Relaxed surfaces of Ga3Hf9C6SbZrIn (P3m1)

Miller indices refer to the conventional cell with roughly a = 3.3 Å, c = 36.0 Å. A slab's termination, or an adsorbate's site, needn't be the most stable one. Unless it was free, the lattice is the bulk crystal's, which may come from another functional.

A (0001) slab (6 C, 3 Ga, 9 Hf, 1 In, 1 Sb and 1 Zr atoms), relaxed in r2SCAN with the first 15 atoms held:
21
Lattice="3.3112 0 0 -1.6556 2.8676 0 0 0 48.422" pbc="T T F"
Hf 0 1.912 12.526
C 1.656 0.956 13.909
Hf 0 0 15.069
Ga 0 1.912 17.306
Hf 0 0 19.521
C 1.656 0.956 20.764
Hf 0 1.912 22.002
Ga 0 0 24.221
Hf 0 1.912 26.439
C 1.656 0.956 27.674
Hf 0 0 28.903
Sb 0 1.912 31.215
Zr 0 0 33.572
C 1.656 0.956 34.789
Hf 0 1.912 36.136
In 0 1.912 7.499
Hf 1.656 0.956 9.986
C 0 0 11.148
C 0 0 37.513
Hf 1.656 0.956 38.696
Ga 0 1.912 40.866

A (01-12) slab (24 C, 12 Ga, 36 Hf, 4 In, 4 Sb and 4 Zr atoms), relaxed in r2SCAN with the first 38 atoms held:
84
Lattice="3.3112 0 0 0 36.5008 0 0 0 28.7426" pbc="T T F"
Ga 1.656 17.572 11.868
Hf 0 22.779 12.007
Hf 0 34.938 12.009
C 1.656 4.189 12.062
Zr 0 10.164 12.079
Hf 1.656 27.941 12.154
Hf 1.656 12.846 12.62
Ga 0 30.3 12.747
Hf 0 5.553 12.812
C 1.656 24.059 12.772
C 1.656 33.866 13.147
Hf 0 15.511 13.164
Sb 1.656 7.986 13.393
Ga 0 0.929 13.548
Hf 0 25.579 13.498
C 0 11.666 13.776
Hf 1.656 3.269 14.144
C 1.656 27.095 14.224
C 1.656 14.525 14.289
In 0 20.616 14.287
Hf 0 32.788 14.287
Ga 0 18.023 14.7
Hf 1.656 23.23 14.839
Hf 1.656 35.389 14.841
C 0 4.64 14.894
Zr 1.656 10.614 14.911
Hf 0 28.392 14.986
Hf 0 13.296 15.452
Hf 1.656 6.003 15.644
C 0 24.509 15.604
Ga 1.656 30.751 15.579
Hf 1.656 15.961 15.996
C 0 34.316 15.979
Sb 0 8.436 16.225
Hf 1.656 26.03 16.33
Ga 1.656 1.379 16.38
C 1.656 12.117 16.608
Hf 0 3.72 16.976
Hf 0 14.66 7.796
Ga 0 0.036 8.357
Hf 1.656 2.341 8.62
C 1.656 13.587 8.602
In 0 19.855 8.658
C 0 3.68 9.231
Ga 0 17.223 9.244
Hf 1.656 22.394 9.321
Hf 1.656 34.439 9.331
Hf 0 12.439 9.93
C 0 23.671 9.899
Hf 1.656 5.056 9.996
Sb 0 7.478 10.23
C 0 33.33 10.323
Hf 1.656 15.116 10.383
Ga 1.656 0.452 10.742
Hf 1.656 25.138 10.806
C 1.656 11.229 10.948
Hf 0 2.779 11.362
In 1.656 20.182 11.446
C 0 26.656 11.386
C 0 14.044 11.482
Hf 1.656 32.32 11.527
Ga 1.656 18.872 16.5
C 0 14.943 17.107
C 0 27.545 17.051
Hf 1.656 33.213 17.101
In 1.656 21.275 17.404
Hf 0 35.84 17.605
Hf 0 23.767 17.724
C 1.656 5.109 17.811
Zr 0 10.943 17.758
Hf 1.656 28.902 17.783
Hf 1.656 13.695 18.141
Hf 0 6.521 18.315
Ga 0 31.213 18.408
C 1.656 25.026 18.468
C 1.656 34.824 18.8
Hf 0 26.537 19.034
C 0 12.626 19.48
Sb 1.656 8.876 19.708
Hf 0 33.717 19.793
C 1.656 27.989 19.89
Zr 1.656 11.635 20.465
Hf 0 29.275 20.516
Ga 1.656 31.609 20.769

A (10-10) slab (24 C, 12 Ga, 36 Hf, 4 In, 4 Sb and 4 Zr atoms), relaxed in r2SCAN with the first 42 atoms held:
84
Lattice="3.3112 0 0 0 36.0474 0 0 0 29.338" pbc="T T F"
Ga 0 0.028 12.279
Hf 0 4.71 12.279
Zr 0 9.379 12.279
C 0 13.339 12.279
C 0 22.993 12.279
Hf 0 26.924 12.279
Hf 0 31.375 12.279
Hf 1.656 2.246 13.235
Sb 1.656 7.022 13.235
Hf 1.656 11.943 13.235
Ga 1.656 16.729 13.235
In 1.656 19.354 13.235
Hf 1.656 24.38 13.235
Ga 1.656 29.161 13.235
Hf 1.656 33.857 13.235
C 0 3.481 14.191
C 0 10.596 14.191
Hf 0 14.489 14.191
Hf 0 21.849 14.191
C 0 25.763 14.191
C 0 32.619 14.191
Ga 1.656 0.028 15.147
Hf 1.656 4.71 15.147
Zr 1.656 9.379 15.147
C 1.656 13.339 15.147
C 1.656 22.993 15.147
Hf 1.656 26.924 15.147
Hf 1.656 31.375 15.147
Hf 0 2.246 16.103
Sb 0 7.022 16.103
Hf 0 11.943 16.103
Ga 0 16.729 16.103
In 0 19.354 16.103
Hf 0 24.38 16.103
Ga 0 29.161 16.103
Hf 0 33.857 16.103
C 1.656 3.481 17.059
C 1.656 10.596 17.059
Hf 1.656 14.489 17.059
Hf 1.656 21.849 17.059
C 1.656 25.763 17.059
C 1.656 32.619 17.059
In 1.656 19.445 7.609
Ga 1.656 16.754 7.954
Hf 0 14.465 8.6
Hf 0 21.883 8.604
C 1.656 13.306 9.425
C 1.656 23.04 9.399
Ga 1.656 0.032 9.901
Ga 0 16.707 10.327
In 0 19.354 10.393
Hf 0 2.271 10.494
Hf 0 11.977 10.507
Hf 0 24.358 10.511
Hf 0 33.839 10.499
C 1.656 3.537 11.288
C 1.656 10.586 11.316
Hf 1.656 14.536 11.34
Hf 1.656 21.807 11.328
C 1.656 25.766 11.319
C 1.656 32.567 11.283
Ga 0 0.071 18.027
Hf 0 4.765 17.979
Zr 0 9.317 17.999
C 0 13.325 18.021
C 0 22.986 18.012
Hf 0 26.972 17.999
Hf 0 31.352 17.99
Hf 1.656 24.403 18.828
Hf 1.656 11.884 18.871
Hf 1.656 33.87 18.903
Hf 1.656 2.344 18.977
Ga 1.656 29.159 18.968
Sb 1.656 7.064 19.1
C 0 25.698 19.918
C 0 32.673 19.923
C 0 3.564 20.014
C 0 10.577 19.998
Hf 1.656 26.876 20.735
Hf 1.656 31.42 20.724
Hf 1.656 4.833 20.821
Zr 1.656 9.351 20.859
Ga 0 29.161 21.333
Sb 0 7.036 22.29

A (01-11) slab (24 C, 12 Ga, 36 Hf, 4 In, 4 Sb and 4 Zr atoms), relaxed in r2SCAN with the first 40 atoms held:
84
Lattice="3.3112 0 0 -1.6556 36.1613 0 0 0 29.131" pbc="T T F"
C 1.656 10.942 12.006
C 0 23.375 11.976
Hf 1.656 34.281 12.067
Ga 1.656 29.599 12.439
C 1.656 3.85 12.57
C 0 13.752 12.741
Hf 1.656 24.834 12.819
Zr 0 9.804 13.055
C 0 33.122 13.118
In 1.656 19.824 13.217
Hf 0 5.15 13.426
Ga 1.656 17.207 13.425
C 0 26.289 13.662
Ga 0 0.483 13.797
Hf 1.656 12.436 13.805
Hf 0 22.387 13.972
Sb 1.656 7.53 14.195
Hf 1.656 31.959 14.17
Hf 1.656 27.521 14.523
Hf 1.656 2.769 14.574
Hf 0 15.05 14.556
C 1.656 23.602 14.834
C 0 11.169 14.865
Hf 0 34.508 14.926
Ga 0 29.827 15.298
C 0 4.077 15.429
C 1.656 13.98 15.6
Hf 0 25.061 15.677
Zr 1.656 10.032 15.914
C 1.656 33.35 15.977
In 0 20.051 16.076
Hf 1.656 5.377 16.284
Ga 0 17.434 16.284
C 1.656 26.516 16.52
Ga 1.656 0.71 16.655
Hf 0 12.663 16.663
Hf 1.656 22.614 16.831
Hf 0 32.186 17.028
Sb 0 7.757 17.054
Hf 0 27.749 17.381
In 1.656 19.46 7.603
Ga 1.656 16.807 8.158
Hf 0 21.969 8.402
Ga -1.656 36.156 8.545
Hf 1.656 2.274 8.993
Hf 0 14.577 8.982
C 1.656 23.187 9.099
Hf 0 33.99 9.358
C 0 3.558 9.709
C 1.656 13.493 9.899
Hf 0 24.588 10.102
C 1.656 32.809 10.261
In 0 19.594 10.387
Ga 0 16.951 10.528
Hf 1.656 4.872 10.576
C 1.656 26.056 10.796
Ga 1.656 0.226 10.957
Sb 0 7.266 10.995
Hf 0 12.245 11.082
Hf 1.656 22.114 11.123
Hf 0 31.708 11.384
Hf 1.656 14.867 11.71
Hf 0 27.279 11.663
Hf 0 2.498 11.764
Hf 0 3.061 17.446
Hf 1.656 15.235 17.432
C 1.656 11.362 17.742
C 0 23.814 17.695
Hf 1.656 34.741 17.728
Ga 1.656 30.039 18.145
C 1.656 4.356 18.39
Hf 1.656 25.282 18.399
C 0 14.169 18.467
Zr 0 10.126 18.79
C 0 33.636 18.848
Hf 0 5.722 19.007
Hf 1.656 12.825 19.389
C 0 26.657 19.391
Hf 1.656 32.439 19.735
Hf 1.656 27.902 20.105
Ga 0 30.231 20.513
Sb 1.656 7.923 20.589
C 0 11.664 20.641
Zr 1.656 10.61 21.562

A (10-12) slab (24 C, 12 Ga, 36 Hf, 4 In, 4 Sb and 4 Zr atoms), relaxed in r2SCAN with the first 52 atoms held:
84
Lattice="3.3112 0 0 0 36.5008 0 0 0 30.2428" pbc="T T F"
In 1.656 18.063 11.828
Hf 0 0.716 11.972
Hf 0 13.108 12.007
C 1.656 31.463 12.024
Zr 1.656 7.911 12.149
Hf 0 25.688 12.073
Hf 1.656 23.026 12.618
Sb 0 5.432 12.722
C 1.656 11.822 12.771
Hf 0 30.084 12.773
C 1.656 1.786 13.11
Hf 0 20.376 13.164
Ga 1.656 27.747 13.369
Hf 0 10.293 13.495
Ga 0 34.726 13.511
C 0 24.242 13.779
Hf 1.656 32.385 14.107
Hf 0 2.849 14.247
C 1.656 8.812 14.228
Ga 0 15.019 14.247
C 1.656 21.355 14.288
In 0 17.612 14.66
Hf 1.656 0.265 14.804
Hf 1.656 12.657 14.839
Hf 1.656 25.238 14.905
C 0 31.012 14.856
Zr 0 7.46 14.981
Hf 0 22.575 15.45
Sb 1.656 4.982 15.554
C 0 11.371 15.603
Hf 1.656 29.634 15.605
C 0 1.336 15.942
Hf 1.656 19.926 15.996
Ga 0 27.297 16.201
Hf 1.656 9.842 16.327
Ga 1.656 34.276 16.343
C 1.656 23.791 16.611
Hf 0 31.934 16.939
Hf 1.656 2.399 17.079
C 0 8.362 17.06
Ga 1.656 14.569 17.079
C 0 20.905 17.12
In 1.656 17.162 17.492
Hf 0 36.315 17.636
Hf 0 12.206 17.671
Hf 0 24.787 17.737
C 1.656 30.561 17.688
Zr 1.656 7.01 17.812
Hf 1.656 22.125 18.282
Sb 0 4.531 18.386
C 1.656 10.921 18.435
Hf 0 29.183 18.437
Hf 0 21.317 7.748
C 1.656 22.358 8.586
Ga 0 15.783 8.944
In 0 18.477 8.964
Hf 1.656 13.471 9.292
C 0 12.2 9.921
Hf 0 23.45 9.94
Hf 1.656 20.792 10.341
Hf 1.656 10.738 10.798
C 1.656 24.708 10.949
Ga 1.656 35.098 11.102
Ga 1.656 15.453 11.313
C 0 9.247 11.383
Hf 0 32.816 11.405
C 0 21.834 11.476
C 1.656 0.922 18.769
Ga 1.656 26.843 19.025
Hf 0 9.366 19.068
Ga 0 33.842 19.13
C 0 23.263 19.484
Hf 1.656 31.527 19.707
Hf 0 2.041 19.912
C 1.656 7.915 19.97
Hf 1.656 35.882 20.366
Zr 0 6.516 20.496
Hf 1.656 24.345 20.453
C 0 30.19 20.538
Hf 1.656 28.82 21.127
Ga 0 26.502 21.37
C 0 0.392 21.618
Sb 1.656 4.088 21.839
Hf 1.656 1.399 22.604

A (10-13) slab (24 C, 12 Ga, 36 Hf, 4 In, 4 Sb and 4 Zr atoms), relaxed in r2SCAN with the first 38 atoms held:
84
Lattice="3.3112 0 0 1.6556 37.0597 0 0 0 28.6867" pbc="T T F"
Ga 1.656 34.424 11.732
C 1.656 10.978 12.033
Hf 3.311 32.044 12.147
Hf 3.311 24.857 12.397
Hf 3.311 9.398 12.638
Hf 1.656 22.161 12.736
Hf 3.311 1.919 12.819
C 1.656 30.618 12.789
Hf 3.311 19.477 13.079
Hf 3.311 36.359 13.177
C 1.656 7.866 13.256
Hf 3.311 29.187 13.43
Ga 3.311 14.053 13.749
Ga 1.656 26.811 13.846
Zr 3.311 6.46 13.903
C 3.311 23.284 13.987
Hf 1.656 11.652 14.159
Sb 1.656 3.945 14.285
C 1.656 20.367 14.274
C 3.311 0.28 14.393
In 3.311 16.607 14.359
Ga 3.311 33.759 14.521
C 3.311 10.312 14.822
Hf 1.656 31.379 14.936
Hf 1.656 24.191 15.186
Hf 1.656 8.732 15.428
Hf 3.311 21.495 15.525
Hf 1.656 1.253 15.608
C 3.311 29.953 15.578
Hf 1.656 18.812 15.868
C 3.311 7.2 16.045
Hf 1.656 35.694 15.966
Hf 1.656 28.521 16.22
Ga 1.656 13.387 16.539
Ga 3.311 26.145 16.635
Zr 1.656 5.794 16.692
C 1.656 22.619 16.776
Hf 3.311 10.987 16.948
Hf 3.311 20.821 7.741
Ga 3.311 15.258 8.52
Hf 1.656 12.943 8.698
C 1.656 21.781 8.661
In 3.311 17.921 8.752
C 3.311 11.639 9.24
Ga 3.311 34.946 9.432
Hf 1.656 32.611 9.487
Hf 1.656 10.114 9.982
C 3.311 31.203 9.977
Hf 3.311 22.781 10.099
Hf 1.656 20.104 10.294
C 3.311 8.594 10.44
Hf 1.656 37.021 10.51
Hf 1.656 29.813 10.704
Ga 1.656 14.746 10.855
Zr 1.656 7.189 11.053
Sb 3.311 4.682 11.161
C 1.656 23.897 11.209
Ga 3.311 27.448 11.262
Hf 3.311 12.381 11.397
C 3.311 21.054 11.505
C 1.656 0.959 11.595
In 1.656 17.273 11.614
In 1.656 15.953 16.914
C 3.311 19.751 17.058
C 3.311 36.698 17.191
Sb 3.311 3.239 17.28
Ga 1.656 33.092 17.27
C 1.656 9.645 17.616
Hf 3.311 30.723 17.677
Hf 3.311 23.594 17.957
Hf 3.311 8.054 18.122
Hf 1.656 20.9 18.179
Hf 3.311 0.626 18.447
C 1.656 29.309 18.399
Hf 3.311 35.022 18.665
C 1.656 6.541 18.932
Hf 3.311 27.899 18.879
Ga 1.656 25.6 19.331
Zr 3.311 5.13 19.402
C 3.311 21.925 19.6
C 1.656 35.91 20.005
Hf 1.656 22.928 20.496
Sb 1.656 2.556 20.611
Hf 3.311 36.857 21.056

A (0001) slab (6 C, 3 Ga, 9 Hf, 1 In, 1 Sb and 1 Zr atoms), relaxed in r2SCAN with the first 14 atoms held:
21
Lattice="3.3112 0 0 -1.6556 2.8676 0 0 0 48.6901" pbc="T T F"
Hf 1.656 0.956 12.61
Ga 0 1.912 14.85
In 0 1.912 17.475
Hf 1.656 0.956 19.97
C 0 0 21.114
Hf 0 1.912 22.501
C 1.656 0.956 23.884
Hf 0 0 25.045
Ga 0 1.912 27.282
Hf 0 0 29.496
C 1.656 0.956 30.74
Hf 0 1.912 31.978
Ga 0 0 34.196
Hf 0 1.912 36.414
Zr 0 0 7.529
C 1.656 0.956 8.696
Hf 0 1.912 10.076
C 0 0 11.467
C 1.656 0.956 37.664
Hf 0 0 38.891
Sb 0 1.912 41.302

A (10-11) slab (24 C, 12 Ga, 36 Hf, 4 In, 4 Sb and 4 Zr atoms), relaxed in r2SCAN with the first 49 atoms held:
84
Lattice="3.3112 0 0 1.6556 36.1613 0 0 0 30.0227" pbc="T T F"
C 3.311 2.864 11.761
Ga 1.656 16.146 11.858
In 1.656 18.763 12.066
Hf 3.311 30.822 12.067
C 3.311 9.956 12.325
Ga 3.311 35.507 12.44
Hf 1.656 23.773 12.465
Hf 3.311 13.837 12.633
Hf 1.656 4.013 12.811
Ga 1.656 28.538 12.844
Zr 1.656 8.667 13.181
Hf 3.311 21.174 13.217
Hf 1.656 33.22 13.216
C 1.656 12.615 13.495
C 3.311 25.076 13.528
Hf 3.311 1.481 13.568
Sb 3.311 6.241 13.947
C 3.311 31.909 14.071
Hf 3.311 11.147 14.337
C 1.656 22.238 14.261
C 1.656 2.637 14.619
Hf 1.656 26.157 14.572
Ga 3.311 15.918 14.717
In 3.311 18.535 14.925
Hf 1.656 30.594 14.925
C 1.656 9.729 15.183
Hf 3.311 23.545 15.324
Ga 1.656 35.28 15.298
Hf 1.656 13.61 15.492
Hf 3.311 3.786 15.669
Ga 3.311 28.311 15.703
Zr 3.311 8.44 16.04
Hf 1.656 20.947 16.076
Hf 3.311 32.992 16.075
Hf 1.656 1.253 16.427
C 3.311 12.388 16.354
C 1.656 24.848 16.386
Sb 1.656 6.014 16.806
C 1.656 31.682 16.93
C 3.311 22.011 17.119
Hf 1.656 10.92 17.196
Hf 3.311 25.929 17.431
C 3.311 2.409 17.478
Ga 1.656 15.691 17.575
In 1.656 18.308 17.784
Hf 3.311 30.367 17.784
C 3.311 9.502 18.042
Hf 1.656 23.318 18.182
Ga 3.311 35.052 18.157
Hf 3.311 21.688 7.744
C 1.655 22.79 8.499
In 3.311 18.964 9.182
Ga 3.311 16.29 9.427
Hf 3.311 23.986 9.762
Hf 1.655 14.01 9.921
Ga 1.656 35.688 10.048
Hf 1.656 21.37 10.371
Hf 3.311 33.416 10.486
C 3.311 12.778 10.625
C 1.655 25.317 10.671
Hf 1.656 1.701 10.839
C 1.655 32.087 11.167
C 3.311 22.496 11.421
Hf 1.656 11.387 11.614
Hf 3.311 26.379 11.717
Hf 3.311 13.312 18.396
Hf 1.655 3.607 18.496
Ga 1.656 28.078 18.556
Zr 1.655 8.137 18.872
Hf 1.656 32.785 18.876
C 1.655 12.097 19.244
Hf 3.311 1.104 19.289
C 3.311 24.546 19.291
Sb 3.311 5.795 19.792
C 3.311 31.521 19.807
Hf 3.311 10.591 19.972
Hf 1.656 25.698 20.174
C 1.655 2.239 20.42
Hf 1.656 30.202 20.5
Ga 3.311 27.914 20.927
C 1.656 9.205 20.979
Hf 3.31 3.436 21.335
Zr 3.312 7.91 21.736
Sb 1.655 5.495 22.988

A (01-13) slab (24 C, 12 Ga, 36 Hf, 4 In, 4 Sb and 4 Zr atoms), relaxed in r2SCAN with the first 38 atoms held:
84
Lattice="3.3112 0 0 -1.6556 37.0597 0 0 0 28.7455" pbc="T T F"
Ga 1.656 0.693 11.787
C 1.656 24.361 12.034
Hf 0 3.072 12.202
Zr 0 10.454 12.405
Hf 0 25.933 12.642
Hf 1.656 13.17 12.74
C 1.656 4.496 12.844
Hf 0 33.181 12.878
Hf 0 15.868 13.079
Hf 1.656 35.817 13.231
C 1.656 27.5 13.251
Hf 0 5.913 13.489
In 0 21.045 13.809
Sb 1.656 8.383 13.882
Hf 0 28.851 13.911
C 0 12.082 13.982
Hf 1.656 23.693 14.159
C 1.656 14.972 14.275
Ga 1.656 31.249 14.322
Ga 0 18.491 14.418
C 0 34.834 14.449
Ga 0 1.359 14.576
C 0 25.027 14.824
Hf 1.656 3.738 14.991
Zr 1.656 11.12 15.194
Hf 1.656 26.599 15.431
Hf 0 13.835 15.529
C 0 5.161 15.634
Hf 1.656 33.846 15.667
Hf 1.656 16.534 15.868
C 0 28.166 16.04
Hf 0 36.482 16.021
Hf 1.656 6.578 16.278
In 1.656 21.71 16.598
Sb 0 9.049 16.671
Hf 1.656 29.517 16.7
C 1.656 12.748 16.771
Hf 0 24.359 16.948
Hf 0 14.593 7.784
In 0 19.838 8.237
C 1.656 13.586 8.672
Hf 1.656 22.407 8.735
Ga 0 17.262 9.032
C 0 23.728 9.219
Ga 0 0.127 9.419
Hf 1.656 2.439 9.522
C 0 3.82 10.029
Hf 1.656 25.255 9.995
Hf 0 12.549 10.088
Hf 1.656 15.246 10.329
C 0 26.828 10.463
Hf 0 35.166 10.557
Hf 1.656 5.239 10.711
Sb 0 7.663 10.774
In 1.656 20.361 10.989
Hf 1.656 28.156 11.128
C 1.656 11.427 11.197
Hf 0 22.979 11.388
C 0 14.271 11.51
Ga 1.656 17.804 11.59
Ga 0 30.605 11.735
C 1.656 34.208 11.653
Ga 1.656 19.258 16.258
C 0 15.596 17.055
Ga 0 31.918 17.177
C 1.656 35.506 17.197
Ga 1.656 2.049 17.367
C 1.656 25.68 17.618
Hf 0 4.482 17.785
Zr 0 11.668 18.011
Hf 0 27.244 18.089
Hf 1.656 14.44 18.178
Hf 0 34.484 18.402
C 1.656 5.903 18.52
Hf 0 0.052 18.748
Hf 0 7.346 18.916
C 1.656 28.766 18.861
Hf 0 30.102 19.382
C 0 13.478 19.599
Ga 1.656 32.438 19.704
Sb 1.656 9.777 20.125
C 0 36.172 20.059
Zr 1.656 12.581 20.666
Hf 1.656 35.072 20.933

A (01-14) slab (24 C, 12 Ga, 36 Hf, 4 In, 4 Sb and 4 Zr atoms), relaxed in r2SCAN with the first 34 atoms held:
84
Lattice="3.3112 0 0 0 37.8283 0 0 0 28.3907" pbc="T T F"
Hf 0 26.131 11.788
C 1.656 27.739 12.279
Zr 0 10.676 12.693
Ga 1.656 0.896 12.796
Hf 1.656 13.409 12.826
Hf 0 29.134 12.838
C 0 35.141 12.933
Hf 0 3.299 13.034
Hf 0 16.126 12.965
Ga 1.656 31.556 13.071
In 0 21.342 13.312
Hf 1.656 24.009 13.466
C 1.656 4.767 13.57
C 0 25.388 14.03
Hf 0 6.227 14.109
C 0 12.416 14.146
Ga 0 18.84 14.108
C 1.656 15.32 14.225
Hf 1.656 34.246 14.221
Sb 1.656 8.72 14.319
Hf 0 36.9 14.379
Hf 1.656 27 14.52
C 0 28.608 15.012
Zr 1.656 11.546 15.426
Ga 0 1.766 15.528
Hf 0 14.279 15.559
Hf 1.656 30.004 15.571
Hf 1.656 16.995 15.698
C 1.656 36.01 15.666
Hf 1.656 4.169 15.767
Ga 0 32.425 15.803
In 1.656 22.211 16.044
Hf 0 24.878 16.199
C 0 5.636 16.303
Hf 0 14.467 7.778
In 0 19.736 7.855
Hf 1.656 22.338 8.161
C 0 23.692 8.542
C 1.656 13.53 8.739
Ga 0 17.218 8.823
Hf 0 35.39 9.143
Hf 1.656 25.27 9.204
C 0 26.876 9.55
Hf 1.656 28.247 10.12
C 1.656 34.424 10.117
Ga 0 0.162 10.183
Hf 0 12.596 10.228
Hf 1.656 15.305 10.27
Hf 1.656 2.435 10.402
In 1.656 20.463 10.562
Ga 0 30.762 10.56
C 0 3.844 10.811
Hf 0 23.104 10.762
Sb 0 7.744 11.244
Ga 1.656 17.949 11.33
C 1.656 24.543 11.312
Hf 1.656 5.322 11.378
C 1.656 11.559 11.415
Hf 0 33.449 11.431
C 0 14.418 11.519
Hf 1.656 36.113 11.698
Ga 1.656 19.741 15.885
Hf 1.656 7.128 16.807
C 1.656 26.243 16.768
C 1.656 13.281 16.911
Hf 0 35.037 16.894
C 0 16.152 16.952
Hf 0 27.838 17.121
Sb 0 9.677 17.197
Hf 1.656 37.703 17.184
C 1.656 29.407 17.776
Ga 1.656 2.609 18.096
Zr 0 12.351 18.235
Hf 1.656 15.097 18.167
Hf 0 30.779 18.194
Ga 1.656 33.095 18.338
Hf 0 5.137 18.479
C 0 36.718 18.491
C 1.656 6.599 19.121
Hf 1.656 35.715 19.437
Hf 0 8.05 19.458
C 0 14.263 19.671
Sb 1.656 10.594 20.541
Zr 1.656 13.444 20.804

A (10-14) slab (24 C, 12 Ga, 36 Hf, 4 In, 4 Sb and 4 Zr atoms), relaxed in r2SCAN with the first 34 atoms held:
84
Lattice="3.3112 0 0 0 37.8283 0 0 0 28.3799" pbc="T T F"
Hf 0 8.482 11.783
C 1.656 6.909 12.286
Hf 0 23.917 12.682
Ga 1.656 33.507 12.725
Zr 0 5.459 12.827
Hf 1.656 21.203 12.822
C 0 37.088 12.861
Sb 1.656 2.923 13.023
Hf 0 18.502 12.965
Hf 0 31.103 12.963
Ga 0 13.043 13.234
Hf 1.656 10.619 13.466
C 1.656 29.634 13.498
C 0 9.233 14.028
In 0 15.545 14.03
Hf 0 28.159 14.032
Hf 1.656 0.141 14.144
C 1.656 19.302 14.223
C 0 22.232 14.152
Ga 1.656 25.759 14.271
Hf 0 35.331 14.308
Hf 1.656 7.613 14.516
C 0 6.04 15.018
Hf 1.656 23.048 15.415
Ga 0 32.638 15.457
Zr 1.656 4.59 15.56
Hf 0 20.334 15.554
C 1.656 36.219 15.593
Hf 1.656 17.632 15.698
Hf 1.656 30.234 15.695
Sb 0 2.054 15.756
Ga 1.656 12.173 15.967
Hf 0 9.749 16.199
C 0 28.764 16.231
Hf 0 20.232 7.741
Hf 1.656 12.301 8.122
Ga 0 14.624 8.117
In 0 17.265 8.54
C 0 10.958 8.56
C 1.656 21.123 8.73
Hf 0 36.853 9.088
Hf 1.656 9.384 9.188
C 0 7.831 9.531
C 1.656 0.065 10.037
Sb 0 3.875 9.979
Zr 1.656 6.39 10.045
Hf 1.656 19.33 10.236
Hf 0 22.015 10.236
Ga 0 34.21 10.179
Ga 1.656 13.939 10.409
Hf 1.656 31.898 10.354
C 0 30.458 10.733
Hf 0 11.54 10.767
Hf 0 1.008 11.311
C 1.656 10.087 11.3
In 1.656 16.409 11.343
C 1.656 23.048 11.427
Hf 1.656 29.011 11.354
C 0 20.189 11.512
Hf 1.656 36.157 11.626
Ga 0 26.598 11.733
In 1.656 14.704 16.53
Hf 1.656 27.284 16.723
C 1.656 8.361 16.764
C 1.656 21.341 16.853
Hf 0 37.217 16.882
C 0 18.475 16.95
Ga 0 24.865 17.041
Hf 1.656 34.515 17.057
Hf 0 6.733 17.153
C 1.656 5.159 17.825
Ga 1.656 31.852 17.998
Zr 0 3.7 18.144
Hf 0 22.229 18.124
Hf 1.656 19.537 18.152
Hf 0 29.373 18.365
C 0 35.471 18.383
C 1.656 27.913 18.966
Sb 1.656 1.134 19.088
Hf 0 26.469 19.353
Hf 1.656 36.217 19.547
C 0 20.449 19.643
Ga 1.656 24.139 19.632
Hf 1.656 21.391 20.605

A (10-15) slab (24 C, 12 Ga, 36 Hf, 4 In, 4 Sb and 4 Zr atoms), relaxed in r2SCAN with the first 38 atoms held:
84
Lattice="3.3112 0 0 1.6556 38.7942 0 0 0 28.4219" pbc="T T F"
Sb 1.656 1.932 11.79
Zr 3.311 4.476 11.773
Hf 1.656 28.094 11.909
Ga 3.311 25.683 11.979
Ga 3.311 12.012 12.713
Hf 1.656 35.228 12.689
Hf 3.311 37.872 12.712
Hf 1.656 9.577 12.773
Hf 3.311 17.476 12.829
Hf 1.656 20.181 12.876
Hf 3.311 22.898 12.928
C 3.311 8.156 13.237
Hf 1.656 6.505 13.609
Ga 1.656 32.461 13.646
In 3.311 14.451 13.683
Hf 3.311 30.046 13.714
C 3.311 4.9 13.999
C 3.311 36.023 14.034
C 1.656 18.185 14.14
C 1.656 28.543 14.145
C 3.311 21.113 14.276
Zr 1.656 3.416 14.437
Sb 3.311 0.872 14.454
Ga 1.656 24.623 14.643
Hf 3.311 27.034 14.573
Hf 3.311 8.517 15.438
Ga 1.656 10.952 15.378
Hf 3.311 34.169 15.354
Hf 1.656 36.812 15.376
Hf 1.656 16.416 15.494
Hf 3.311 19.121 15.541
Hf 1.656 21.838 15.593
C 1.656 7.096 15.901
Hf 3.311 5.445 16.273
In 1.656 13.391 16.348
Ga 3.311 31.401 16.311
Hf 1.656 28.987 16.379
C 1.656 3.84 16.664
Hf 3.311 19.66 7.711
In 3.311 16.673 8.233
C 1.655 20.429 8.803
Hf 1.656 18.513 10.161
Hf 3.311 10.544 10.251
Hf 3.311 36.166 10.262
Hf 3.311 21.191 10.362
C 1.655 9.155 10.538
Ga 1.656 12.88 10.524
In 1.656 15.526 10.919
Hf 3.311 7.532 11.072
Ga 3.311 33.394 11.108
Hf 1.656 31.063 11.171
C 1.656 5.949 11.317
C 1.656 37.095 11.307
C 3.311 29.598 11.436
C 3.311 19.271 11.495
C 1.655 22.131 11.626
C 1.656 34.989 16.734
C 3.311 17.164 16.801
C 3.311 27.477 16.779
C 1.656 20.033 16.905
Zr 3.311 2.32 17.062
Hf 1.656 25.967 17.184
Ga 3.311 23.537 17.331
Sb 3.311 38.556 17.267
Ga 3.311 9.935 17.782
Hf 1.655 33.152 18.039
Hf 1.656 7.446 18.111
Hf 1.655 18.141 18.075
Hf 3.311 35.844 18.093
Hf 3.311 20.83 18.233
C 3.311 6.031 18.564
Hf 1.656 4.361 18.831
Ga 1.657 30.43 18.79
Hf 3.311 27.934 18.963
C 3.311 2.766 19.398
C 3.311 33.985 19.446
C 1.656 26.436 19.465
C 3.311 18.946 19.625
Zr 1.656 1.302 19.66
Hf 3.311 24.971 19.754
Ga 1.656 22.628 19.869
Sb 1.656 37.427 20.467
Hf 1.655 19.818 20.65
Hf 1.655 34.651 20.658
